Relaxed structures from a DFT study of SiH3Cl adsorbed on bare NiSi(010), in the setting Pnma, whose b is the shortest axis

They can include metastable forms and reference structures, such as a clean host or a free molecule. Learned potentials proposed many of the starting structures, and made any amorphous part.

A slab (ClH3Ni40Si41), relaxed in r2SCAN+rVV10 with the first 32 atoms held:
85
Lattice="10.1792 0 0 0 11.0949 0 0 0 24" pbc="T T F"
Si 4.181 0.468 5
Si 9.271 0.468 5
Si 1.636 2.305 5
Si 6.726 2.305 5
Ni 5.048 3.819 5
Ni 10.138 3.819 5
Ni 2.503 4.502 5
Ni 7.593 4.502 5
Si 4.181 6.016 5
Si 9.271 6.016 5
Si 1.636 7.853 5
Si 6.726 7.853 5
Ni 5.048 9.367 5
Ni 10.138 9.367 5
Ni 2.503 10.049 5
Ni 7.593 10.049 5
Ni 2.586 1.046 6.674
Ni 7.676 1.046 6.674
Ni 0.041 1.728 6.674
Ni 5.131 1.728 6.674
Si 3.453 3.242 6.674
Si 8.543 3.242 6.674
Si 0.908 5.079 6.674
Si 5.998 5.079 6.674
Ni 2.586 6.593 6.674
Ni 7.676 6.593 6.674
Ni 0.041 7.276 6.674
Ni 5.131 7.276 6.674
Si 3.453 8.79 6.674
Si 8.543 8.79 6.674
Si 0.908 10.627 6.674
Si 5.998 10.627 6.674
Si 4.195 5.867 8.212
Si 9.254 5.866 8.207
Si 1.639 8.013 8.201
Si 6.713 7.996 8.222
Ni 2.473 4.431 8.338
Si 4.172 0.539 8.377
Si 9.285 0.569 8.436
Si 1.623 2.232 8.393
Si 6.725 2.221 8.4
Ni 5.036 3.739 8.364
Ni 10.117 3.734 8.369
Ni 7.554 4.405 8.384
Ni 5.008 9.454 8.396
Ni 10.115 9.463 8.368
Ni 2.487 10.132 8.355
Ni 7.593 10.136 8.362
Ni 2.587 6.62 9.635
Ni 0.041 7.257 9.646
Ni 7.649 6.594 9.68
Ni 5.111 7.248 9.699
Si 0.884 5.157 9.912
Si 8.511 8.699 9.916
Si 5.919 5.115 10.005
Si 3.376 8.733 9.996
Ni 2.596 1.112 10.14
Ni 5.111 1.694 10.127
Si 3.449 3.326 10.127
Si 6.074 10.573 10.147
Ni 7.671 1.098 10.211
Si 8.648 3.303 10.171
Si 1.027 10.535 10.179
Ni 0.062 1.66 10.286
Si 6.688 2.746 11.539
Ni 7.595 4.872 11.497
Ni 2.439 4.952 11.515
Ni 10.11 8.943 11.499
Ni 5.047 9.011 11.484
Si 9.266 0.029 11.593
Si 4.153 0.056 11.552
Ni 10.118 4.161 11.629
Si 4.269 6.338 11.615
Si 9.375 6.377 11.601
Si 1.714 7.446 11.586
Si 6.814 7.502 11.606
Ni 7.551 9.718 11.61
Si 1.66 2.684 11.73
Ni 4.889 4.046 11.731
Ni 2.428 9.709 11.798
H 4.281 0.873 13.014
H 4.255 3.038 13.074
Si 3.093 1.944 13.431
Cl 1.959 10.858 13.743
H 2.985 2.163 14.895

A slab (ClH3Ni40Si41), relaxed in r2SCAN+rVV10 with the first 32 atoms held:
85
Lattice="10.1792 0 0 0 11.0949 0 0 0 24" pbc="T T F"
Si 4.181 0.468 5
Si 9.271 0.468 5
Si 1.636 2.305 5
Si 6.726 2.305 5
Ni 5.048 3.819 5
Ni 10.138 3.819 5
Ni 2.503 4.502 5
Ni 7.593 4.502 5
Si 4.181 6.016 5
Si 9.271 6.016 5
Si 1.636 7.853 5
Si 6.726 7.853 5
Ni 5.048 9.367 5
Ni 10.138 9.367 5
Ni 2.503 10.049 5
Ni 7.593 10.049 5
Ni 2.586 1.046 6.674
Ni 7.676 1.046 6.674
Ni 0.041 1.728 6.674
Ni 5.131 1.728 6.674
Si 3.453 3.242 6.674
Si 8.543 3.242 6.674
Si 0.908 5.079 6.674
Si 5.998 5.079 6.674
Ni 2.586 6.593 6.674
Ni 7.676 6.593 6.674
Ni 0.041 7.276 6.674
Ni 5.131 7.276 6.674
Si 3.453 8.79 6.674
Si 8.543 8.79 6.674
Si 0.908 10.627 6.674
Si 5.998 10.627 6.674
Si 4.178 5.874 8.22
Si 9.251 5.874 8.211
Si 1.648 8.004 8.202
Si 6.741 7.964 8.242
Ni 10.109 9.456 8.334
Si 4.166 0.538 8.393
Si 9.254 0.558 8.412
Si 1.604 2.218 8.413
Si 6.724 2.226 8.414
Ni 5.037 3.738 8.395
Ni 10.11 3.746 8.364
Ni 2.458 4.419 8.361
Ni 7.565 4.42 8.365
Ni 5.03 9.438 8.351
Ni 2.483 10.132 8.375
Ni 7.576 10.12 8.359
Ni 0.046 7.276 9.621
Ni 2.568 6.606 9.685
Ni 5.133 7.255 9.694
Ni 7.697 6.596 9.771
Si 3.433 8.714 9.925
Si 8.536 8.75 9.936
Si 0.827 5.149 9.975
Si 6.007 5.16 9.953
Si 3.464 3.305 10.125
Ni 2.526 1.09 10.225
Ni 7.643 1.089 10.209
Ni 5.055 1.662 10.193
Ni 10.177 1.676 10.232
Si 8.632 3.37 10.209
Si 0.91 10.541 10.152
Si 6.033 10.546 10.154
Si 6.632 2.707 11.49
Ni 2.456 4.864 11.508
Ni 5 8.975 11.545
Si 4.135 0.049 11.628
Si 1.586 2.732 11.607
Ni 4.962 4.148 11.576
Si 4.214 6.384 11.607
Si 9.391 6.518 11.58
Si 1.774 7.524 11.627
Si 6.806 7.565 11.618
Ni 10.11 8.938 11.559
Ni 2.428 9.738 11.588
Ni 7.53 9.745 11.621
Si 9.236 0.056 11.666
Ni 10.068 4.237 11.84
Ni 7.576 4.973 11.762
H 7.184 5.078 13.275
H 0.002 3.796 13.36
Si 8.641 4.305 13.663
Cl 7.884 2.479 14.36
H 8.929 5.119 14.863

A slab (ClH3Ni40Si41), relaxed in r2SCAN+rVV10 with the first 32 atoms held:
85
Lattice="10.1792 0 0 0 11.0949 0 0 0 24" pbc="T T F"
Si 4.181 0.468 5
Si 9.271 0.468 5
Si 1.636 2.305 5
Si 6.726 2.305 5
Ni 5.048 3.819 5
Ni 10.138 3.819 5
Ni 2.503 4.502 5
Ni 7.593 4.502 5
Si 4.181 6.016 5
Si 9.271 6.016 5
Si 1.636 7.853 5
Si 6.726 7.853 5
Ni 5.048 9.367 5
Ni 10.138 9.367 5
Ni 2.503 10.049 5
Ni 7.593 10.049 5
Ni 2.586 1.046 6.674
Ni 7.676 1.046 6.674
Ni 0.041 1.728 6.674
Ni 5.131 1.728 6.674
Si 3.453 3.242 6.674
Si 8.543 3.242 6.674
Si 0.908 5.079 6.674
Si 5.998 5.079 6.674
Ni 2.586 6.593 6.674
Ni 7.676 6.593 6.674
Ni 0.041 7.276 6.674
Ni 5.131 7.276 6.674
Si 3.453 8.79 6.674
Si 8.543 8.79 6.674
Si 0.908 10.627 6.674
Si 5.998 10.627 6.674
Si 4.158 5.847 8.184
Si 9.267 5.851 8.209
Si 1.643 7.981 8.221
Si 6.741 8.032 8.19
Ni 2.461 4.414 8.332
Si 4.153 0.569 8.407
Si 9.268 0.579 8.437
Si 1.625 2.204 8.42
Si 6.711 2.212 8.414
Ni 5.024 3.735 8.366
Ni 10.122 3.725 8.386
Ni 7.547 4.401 8.381
Ni 5.019 9.484 8.379
Ni 10.117 9.458 8.352
Ni 2.486 10.131 8.377
Ni 7.581 10.156 8.38
Ni 7.653 6.605 9.647
Ni 5.137 7.257 9.563
Ni 2.595 6.589 9.706
Ni 0.039 7.244 9.653
Si 3.435 8.706 9.911
Si 8.521 8.708 9.902
Si 0.93 5.121 9.956
Si 5.91 5.144 9.974
Ni 2.572 1.099 10.247
Ni 5.082 1.71 10.18
Si 8.619 3.32 10.166
Si 3.436 3.356 10.155
Si 0.946 10.574 10.153
Si 5.997 10.591 10.191
Ni 7.636 1.11 10.251
Ni 0.017 1.672 10.284
Ni 7.565 4.905 11.494
Si 4.328 6.509 11.543
Ni 5.018 8.912 11.486
Ni 10.102 8.969 11.503
Si 9.235 0.04 11.646
Si 6.655 2.788 11.552
Ni 10.109 4.153 11.626
Si 9.355 6.381 11.589
Si 1.687 7.502 11.603
Si 6.86 7.503 11.598
Ni 2.433 9.698 11.586
Ni 7.528 9.723 11.574
Si 4.142 0.064 11.709
Si 1.653 2.668 11.733
Ni 4.893 4.176 11.761
Ni 2.445 5.183 11.78
Si 3.075 3.586 13.343
H 4.683 3.593 13.283
H 2.481 5.124 13.381
Cl 4.571 0.651 13.687
H 2.919 3.389 14.807

A slab (ClH3Ni40Si41), relaxed in rev-vdW-DF2 with the first 32 atoms held:
85
Lattice="10.2708 0 0 0 11.1947 0 0 0 24.216" pbc="T T F"
Si 4.219 0.472 5.045
Si 9.354 0.472 5.045
Si 1.651 2.326 5.045
Si 6.787 2.326 5.045
Ni 5.093 3.853 5.045
Ni 10.229 3.853 5.045
Ni 2.526 4.543 5.045
Ni 7.661 4.543 5.045
Si 4.219 6.07 5.045
Si 9.354 6.07 5.045
Si 1.651 7.924 5.045
Si 6.787 7.924 5.045
Ni 5.093 9.451 5.045
Ni 10.229 9.451 5.045
Ni 2.526 10.139 5.045
Ni 7.661 10.139 5.045
Ni 2.609 1.055 6.734
Ni 7.745 1.055 6.734
Ni 0.041 1.744 6.734
Ni 5.177 1.744 6.734
Si 3.484 3.271 6.734
Si 8.62 3.271 6.734
Si 0.916 5.125 6.734
Si 6.052 5.125 6.734
Ni 2.609 6.652 6.734
Ni 7.745 6.652 6.734
Ni 0.041 7.341 6.734
Ni 5.177 7.341 6.734
Si 3.484 8.869 6.734
Si 8.62 8.869 6.734
Si 0.916 10.723 6.734
Si 6.052 10.723 6.734
Si 4.226 5.959 8.315
Si 9.32 5.963 8.312
Si 1.639 8.047 8.301
Si 6.763 8.023 8.331
Si 4.198 0.53 8.439
Ni 5.08 3.793 8.425
Ni 10.206 3.788 8.43
Ni 2.501 4.486 8.407
Ni 7.624 4.466 8.446
Ni 10.209 9.53 8.432
Ni 2.509 10.203 8.42
Ni 7.661 10.206 8.416
Si 9.358 0.556 8.495
Si 1.622 2.267 8.452
Si 6.772 2.259 8.461
Ni 5.057 9.52 8.464
Ni 2.606 6.678 9.786
Ni 0.033 7.322 9.817
Ni 7.717 6.659 9.869
Ni 5.157 7.308 9.876
Si 0.894 5.188 9.998
Si 8.6 8.806 10.014
Si 5.996 5.133 10.101
Si 3.418 8.823 10.089
Ni 2.618 1.121 10.195
Ni 5.157 1.716 10.184
Si 8.706 3.307 10.213
Si 3.491 3.351 10.193
Si 1.027 10.646 10.235
Si 6.132 10.687 10.19
Ni 7.749 1.1 10.251
Ni 0.069 1.681 10.339
Si 4.19 0.111 11.635
Ni 7.664 4.788 11.605
Ni 2.45 4.916 11.61
Ni 10.202 9.131 11.603
Ni 5.095 9.194 11.577
Si 9.361 0.119 11.729
Si 6.759 2.666 11.681
Ni 10.206 4.121 11.698
Si 4.292 6.279 11.735
Si 9.431 6.319 11.726
Si 1.697 7.593 11.702
Si 6.865 7.707 11.734
Ni 7.632 9.901 11.692
Si 1.675 2.663 11.806
Ni 4.955 4.016 11.822
Ni 2.452 9.846 11.882
H 4.307 0.898 13.13
H 4.294 3.073 13.181
Si 3.12 1.982 13.533
Cl 1.958 10.971 13.836
H 2.986 2.208 15.005

A slab (ClH3Ni40Si41), relaxed in vdW-DF2 with the first 32 atoms held:
85
Lattice="10.5823 0 0 0 11.5342 0 0 0 24.9504" pbc="T T F"
Si 4.347 0.486 5.198
Si 9.638 0.486 5.198
Si 1.701 2.396 5.198
Si 6.992 2.396 5.198
Ni 5.248 3.97 5.198
Ni 10.54 3.97 5.198
Ni 2.602 4.68 5.198
Ni 7.894 4.68 5.198
Si 4.347 6.254 5.198
Si 9.638 6.254 5.198
Si 1.701 8.164 5.198
Si 6.992 8.164 5.198
Ni 5.248 9.738 5.198
Ni 10.54 9.738 5.198
Ni 2.602 10.447 5.198
Ni 7.894 10.447 5.198
Ni 2.688 1.087 6.938
Ni 7.98 1.087 6.938
Ni 0.043 1.796 6.938
Ni 5.334 1.796 6.938
Si 3.59 3.37 6.938
Si 8.881 3.37 6.938
Si 0.944 5.28 6.938
Si 6.236 5.28 6.938
Ni 2.688 6.854 6.938
Ni 7.98 6.854 6.938
Ni 0.043 7.564 6.938
Ni 5.334 7.564 6.938
Si 3.59 9.138 6.938
Si 8.881 9.138 6.938
Si 0.944 11.048 6.938
Si 6.236 11.048 6.938
Si 6.947 2.409 8.637
Si 4.34 6.199 8.614
Si 9.592 6.237 8.631
Si 1.655 8.229 8.594
Si 6.96 8.217 8.624
Si 4.293 0.481 8.659
Si 9.639 0.488 8.695
Si 1.653 2.387 8.663
Ni 5.252 3.987 8.672
Ni 10.537 3.988 8.657
Ni 2.608 4.615 8.676
Ni 7.897 4.639 8.663
Ni 5.24 9.785 8.674
Ni 10.536 9.785 8.653
Ni 2.596 10.437 8.661
Ni 7.911 10.439 8.677
Ni 2.668 6.887 10.183
Si 0.94 5.357 10.322
Ni 7.959 6.937 10.338
Ni 5.302 7.533 10.33
Ni 0.008 7.551 10.337
Ni 2.648 1.121 10.44
Ni 7.933 1.129 10.352
Ni 5.283 1.728 10.414
Si 8.925 3.293 10.404
Si 6.268 5.359 10.362
Si 3.563 9.093 10.407
Si 8.936 9.137 10.423
Si 0.995 11.019 10.446
Si 6.264 11.065 10.405
Ni 0.053 1.697 10.547
Si 3.571 3.297 10.453
Ni 2.561 4.776 11.827
Ni 5.228 4.036 11.87
Ni 10.513 4.066 11.871
Ni 7.895 4.687 11.866
Ni 5.239 9.691 11.914
Si 4.302 0.249 12.003
Si 6.968 2.553 12.034
Si 4.349 6.194 12.027
Si 1.72 8.03 12.016
Ni 7.853 10.397 11.956
Si 9.525 0.371 12.089
Si 9.631 6.197 12.065
Si 7.004 8.229 12.085
Ni 10.546 9.699 12.051
Ni 2.565 10.257 12.124
Si 1.69 2.59 12.18
Cl 1.183 10.544 14.043
Si 2.168 2.314 14.518
H 3.231 1.318 14.795
H 2.655 3.644 14.967
H 0.931 1.992 15.265

A slab (ClH3Ni40Si41), relaxed in RPBE with the first 32 atoms held:
85
Lattice="10.3644 0 0 0 11.2968 0 0 0 24.4368" pbc="T T F"
Si 4.257 0.476 5.091
Si 9.44 0.476 5.091
Si 1.666 2.347 5.091
Si 6.848 2.347 5.091
Ni 5.14 3.889 5.091
Ni 10.322 3.889 5.091
Ni 2.549 4.584 5.091
Ni 7.731 4.584 5.091
Si 4.257 6.125 5.091
Si 9.44 6.125 5.091
Si 1.666 7.996 5.091
Si 6.848 7.996 5.091
Ni 5.14 9.537 5.091
Ni 10.322 9.537 5.091
Ni 2.549 10.232 5.091
Ni 7.731 10.232 5.091
Ni 2.633 1.065 6.795
Ni 7.816 1.065 6.795
Ni 0.042 1.759 6.795
Ni 5.224 1.759 6.795
Si 3.516 3.301 6.795
Si 8.699 3.301 6.795
Si 0.924 5.171 6.795
Si 6.107 5.171 6.795
Ni 2.633 6.713 6.795
Ni 7.816 6.713 6.795
Ni 0.042 7.408 6.795
Ni 5.224 7.408 6.795
Si 3.516 8.95 6.795
Si 8.699 8.95 6.795
Si 0.924 10.82 6.795
Si 6.107 10.82 6.795
Si 9.422 5.949 8.336
Si 4.268 5.957 8.343
Si 1.668 8.177 8.333
Si 6.832 8.166 8.351
Si 4.244 0.558 8.526
Si 1.651 2.263 8.543
Ni 5.125 3.798 8.52
Ni 10.299 3.788 8.52
Ni 2.514 4.5 8.487
Ni 7.688 4.464 8.545
Ni 10.296 9.65 8.523
Ni 2.529 10.325 8.508
Ni 7.729 10.334 8.519
Si 9.455 0.59 8.591
Si 6.844 2.249 8.551
Ni 5.093 9.643 8.551
Ni 2.629 6.744 9.775
Ni 7.784 6.718 9.804
Ni 0.039 7.381 9.777
Ni 5.198 7.382 9.834
Si 0.902 5.25 10.077
Si 8.666 8.848 10.076
Si 6.023 5.222 10.168
Si 3.431 8.891 10.17
Ni 2.642 1.136 10.325
Ni 5.2 1.719 10.313
Si 3.51 3.39 10.315
Si 6.186 10.756 10.347
Ni 7.809 1.12 10.401
Si 8.829 3.372 10.372
Si 1.065 10.711 10.377
Ni 0.067 1.683 10.485
Si 4.21 0.037 11.743
Si 6.802 2.832 11.689
Ni 7.736 4.997 11.69
Ni 2.489 5.063 11.72
Ni 5.135 9.143 11.694
Ni 10.294 9.07 11.698
Ni 10.322 4.255 11.85
Si 4.357 6.479 11.805
Si 9.564 6.504 11.782
Si 1.761 7.566 11.777
Si 6.946 7.607 11.791
Ni 7.69 9.859 11.819
Si 9.43 11.29 11.761
Si 1.705 2.741 11.938
Ni 4.98 4.148 11.937
Ni 2.474 9.857 12.036
H 4.333 0.883 13.234
H 4.331 3.084 13.313
Si 3.168 1.987 13.653
Cl 2.005 11.038 14.009
H 3.033 2.194 15.131

A slab (ClH3Ni40Si41), relaxed in rev-vdW-DF2 with the first 32 atoms held:
85
Lattice="10.2708 0 0 0 11.1947 0 0 0 24.216" pbc="T T F"
Si 4.219 0.472 5.045
Si 9.354 0.472 5.045
Si 1.651 2.326 5.045
Si 6.787 2.326 5.045
Ni 5.093 3.853 5.045
Ni 10.229 3.853 5.045
Ni 2.526 4.543 5.045
Ni 7.661 4.543 5.045
Si 4.219 6.07 5.045
Si 9.354 6.07 5.045
Si 1.651 7.924 5.045
Si 6.787 7.924 5.045
Ni 5.093 9.451 5.045
Ni 10.229 9.451 5.045
Ni 2.526 10.139 5.045
Ni 7.661 10.139 5.045
Ni 2.609 1.055 6.734
Ni 7.745 1.055 6.734
Ni 0.041 1.744 6.734
Ni 5.177 1.744 6.734
Si 3.484 3.271 6.734
Si 8.62 3.271 6.734
Si 0.916 5.125 6.734
Si 6.052 5.125 6.734
Ni 2.609 6.652 6.734
Ni 7.745 6.652 6.734
Ni 0.041 7.341 6.734
Ni 5.177 7.341 6.734
Si 3.484 8.869 6.734
Si 8.62 8.869 6.734
Si 0.916 10.723 6.734
Si 6.052 10.723 6.734
Si 4.184 5.915 8.266
Si 9.338 5.922 8.293
Si 1.644 8.038 8.304
Si 6.795 8.089 8.273
Ni 5.067 3.777 8.434
Ni 7.614 4.444 8.449
Ni 2.484 4.454 8.404
Ni 10.207 9.54 8.421
Ni 5.065 9.569 8.448
Ni 2.505 10.215 8.446
Ni 7.647 10.239 8.446
Si 4.176 0.574 8.478
Si 9.337 0.581 8.506
Si 1.624 2.223 8.49
Si 6.756 2.234 8.485
Ni 10.209 3.767 8.454
Ni 5.182 7.318 9.666
Ni 2.615 6.654 9.812
Ni 7.721 6.67 9.768
Ni 0.035 7.303 9.772
Si 0.949 5.157 10.038
Si 3.475 8.79 9.99
Si 8.611 8.798 9.987
Si 5.98 5.18 10.057
Si 8.69 3.342 10.239
Si 3.473 3.386 10.239
Si 0.954 10.668 10.231
Ni 2.593 1.103 10.323
Ni 7.705 1.114 10.323
Ni 5.127 1.724 10.258
Si 6.057 10.681 10.271
Ni 0.016 1.686 10.359
Ni 7.635 4.903 11.602
Ni 5.063 9.002 11.593
Ni 10.197 9.087 11.609
Si 6.715 2.768 11.679
Ni 10.207 4.155 11.709
Si 9.444 6.382 11.711
Si 4.38 6.537 11.659
Si 1.694 7.589 11.727
Si 6.939 7.612 11.73
Ni 2.457 9.791 11.677
Ni 7.607 9.835 11.668
Si 4.172 0.069 11.797
Si 9.318 0.074 11.765
Si 1.674 2.674 11.823
Ni 4.947 4.198 11.85
Ni 2.46 5.237 11.889
H 4.715 3.63 13.396
Si 3.104 3.594 13.451
H 2.522 5.142 13.505
Cl 4.615 0.673 13.787
H 2.934 3.374 14.919

A slab (ClH3Ni40Si41), relaxed in vdW-DF2 with the first 32 atoms held:
85
Lattice="10.5823 0 0 0 11.5342 0 0 0 24.9504" pbc="T T F"
Si 4.347 0.486 5.198
Si 9.638 0.486 5.198
Si 1.701 2.396 5.198
Si 6.992 2.396 5.198
Ni 5.248 3.97 5.198
Ni 10.54 3.97 5.198
Ni 2.602 4.68 5.198
Ni 7.894 4.68 5.198
Si 4.347 6.254 5.198
Si 9.638 6.254 5.198
Si 1.701 8.164 5.198
Si 6.992 8.164 5.198
Ni 5.248 9.738 5.198
Ni 10.54 9.738 5.198
Ni 2.602 10.447 5.198
Ni 7.894 10.447 5.198
Ni 2.688 1.087 6.938
Ni 7.98 1.087 6.938
Ni 0.043 1.796 6.938
Ni 5.334 1.796 6.938
Si 3.59 3.37 6.938
Si 8.881 3.37 6.938
Si 0.944 5.28 6.938
Si 6.236 5.28 6.938
Ni 2.688 6.854 6.938
Ni 7.98 6.854 6.938
Ni 0.043 7.564 6.938
Ni 5.334 7.564 6.938
Si 3.59 9.138 6.938
Si 8.881 9.138 6.938
Si 0.944 11.048 6.938
Si 6.236 11.048 6.938
Ni 7.894 4.648 8.639
Si 4.287 6.203 8.612
Si 9.621 6.208 8.619
Si 1.667 8.181 8.637
Si 6.965 8.23 8.613
Ni 10.547 9.772 8.644
Si 4.288 0.504 8.677
Si 9.624 0.486 8.666
Si 1.684 2.38 8.688
Si 6.938 2.405 8.652
Ni 5.235 3.99 8.677
Ni 10.556 3.98 8.671
Ni 2.597 4.624 8.662
Ni 5.246 9.805 8.699
Ni 2.604 10.434 8.674
Ni 7.904 10.446 8.656
Si 6.268 5.355 10.332
Ni 7.96 6.913 10.292
Ni 0.019 7.508 10.322
Ni 5.302 7.52 10.264
Si 3.567 9.055 10.347
Ni 7.956 1.14 10.396
Ni 5.278 1.763 10.43
Si 8.898 3.324 10.36
Si 1.014 5.301 10.399
Ni 2.657 6.881 10.371
Si 8.918 9.092 10.353
Si 0.958 11.081 10.397
Si 6.258 11.126 10.432
Ni 2.664 1.146 10.545
Ni 0.015 1.728 10.453
Si 3.534 3.359 10.504
Ni 5.22 9.669 11.802
Ni 10.462 4.047 11.856
Ni 5.252 4.059 11.863
Ni 7.889 4.719 11.867
Ni 10.516 9.733 11.91
Ni 2.547 10.342 11.897
Ni 7.875 10.371 11.9
Si 6.988 2.592 11.998
Si 4.395 6.195 12.001
Si 9.625 6.214 12.049
Si 6.986 8.218 12.025
Si 4.315 0.266 12.106
Si 9.594 0.334 12.108
Si 1.611 2.526 12.125
Ni 2.579 4.743 12.135
Si 1.662 8.215 12.088
H 2.404 4.918 13.924
Cl 4.756 0.88 14.122
Si 1.963 3.458 14.271
H 0.684 3.645 14.993
H 3.01 2.946 15.178

A slab (ClH3Ni40Si41), relaxed in RPBE with the first 32 atoms held:
85
Lattice="10.3644 0 0 0 11.2968 0 0 0 24.4368" pbc="T T F"
Si 4.257 0.476 5.091
Si 9.44 0.476 5.091
Si 1.666 2.347 5.091
Si 6.848 2.347 5.091
Ni 5.14 3.889 5.091
Ni 10.322 3.889 5.091
Ni 2.549 4.584 5.091
Ni 7.731 4.584 5.091
Si 4.257 6.125 5.091
Si 9.44 6.125 5.091
Si 1.666 7.996 5.091
Si 6.848 7.996 5.091
Ni 5.14 9.537 5.091
Ni 10.322 9.537 5.091
Ni 2.549 10.232 5.091
Ni 7.731 10.232 5.091
Ni 2.633 1.065 6.795
Ni 7.816 1.065 6.795
Ni 0.042 1.759 6.795
Ni 5.224 1.759 6.795
Si 3.516 3.301 6.795
Si 8.699 3.301 6.795
Si 0.924 5.171 6.795
Si 6.107 5.171 6.795
Ni 2.633 6.713 6.795
Ni 7.816 6.713 6.795
Ni 0.042 7.408 6.795
Ni 5.224 7.408 6.795
Si 3.516 8.95 6.795
Si 8.699 8.95 6.795
Si 0.924 10.82 6.795
Si 6.107 10.82 6.795
Si 4.231 5.939 8.318
Si 9.433 5.936 8.34
Si 6.857 8.2 8.32
Si 1.674 8.144 8.356
Ni 5.112 3.794 8.525
Ni 10.304 3.78 8.538
Ni 2.502 4.483 8.483
Ni 7.679 4.464 8.538
Ni 10.298 9.645 8.507
Ni 5.105 9.675 8.532
Ni 2.529 10.325 8.529
Ni 7.717 10.355 8.537
Si 4.224 0.595 8.564
Si 9.438 0.603 8.594
Si 1.655 2.229 8.578
Si 6.828 2.241 8.565
Ni 5.225 7.389 9.705
Ni 7.786 6.729 9.776
Ni 0.037 7.37 9.786
Ni 2.64 6.713 9.853
Si 0.946 5.217 10.119
Si 6.017 5.246 10.142
Si 3.498 8.867 10.077
Si 8.674 8.858 10.061
Si 3.496 3.423 10.344
Si 0.972 10.762 10.343
Ni 7.772 1.136 10.438
Ni 5.172 1.737 10.379
Si 8.79 3.389 10.361
Si 6.104 10.781 10.383
Ni 2.62 1.117 10.451
Ni 0.019 1.701 10.487
Si 6.769 2.875 11.715
Ni 7.709 5.029 11.694
Si 4.408 6.634 11.727
Ni 5.111 9.052 11.693
Ni 10.282 9.109 11.698
Si 9.394 0.017 11.818
Ni 10.301 4.252 11.838
Si 9.547 6.512 11.776
Si 1.726 7.638 11.791
Si 6.993 7.617 11.783
Ni 2.482 9.861 11.795
Ni 7.665 9.874 11.775
Si 4.218 0.047 11.925
Si 1.697 2.755 11.932
Ni 4.98 4.279 11.97
Ni 2.481 5.308 11.993
H 4.715 3.677 13.534
Si 3.107 3.674 13.592
H 2.559 5.23 13.628
Cl 4.635 0.591 13.95
H 2.918 3.459 15.065
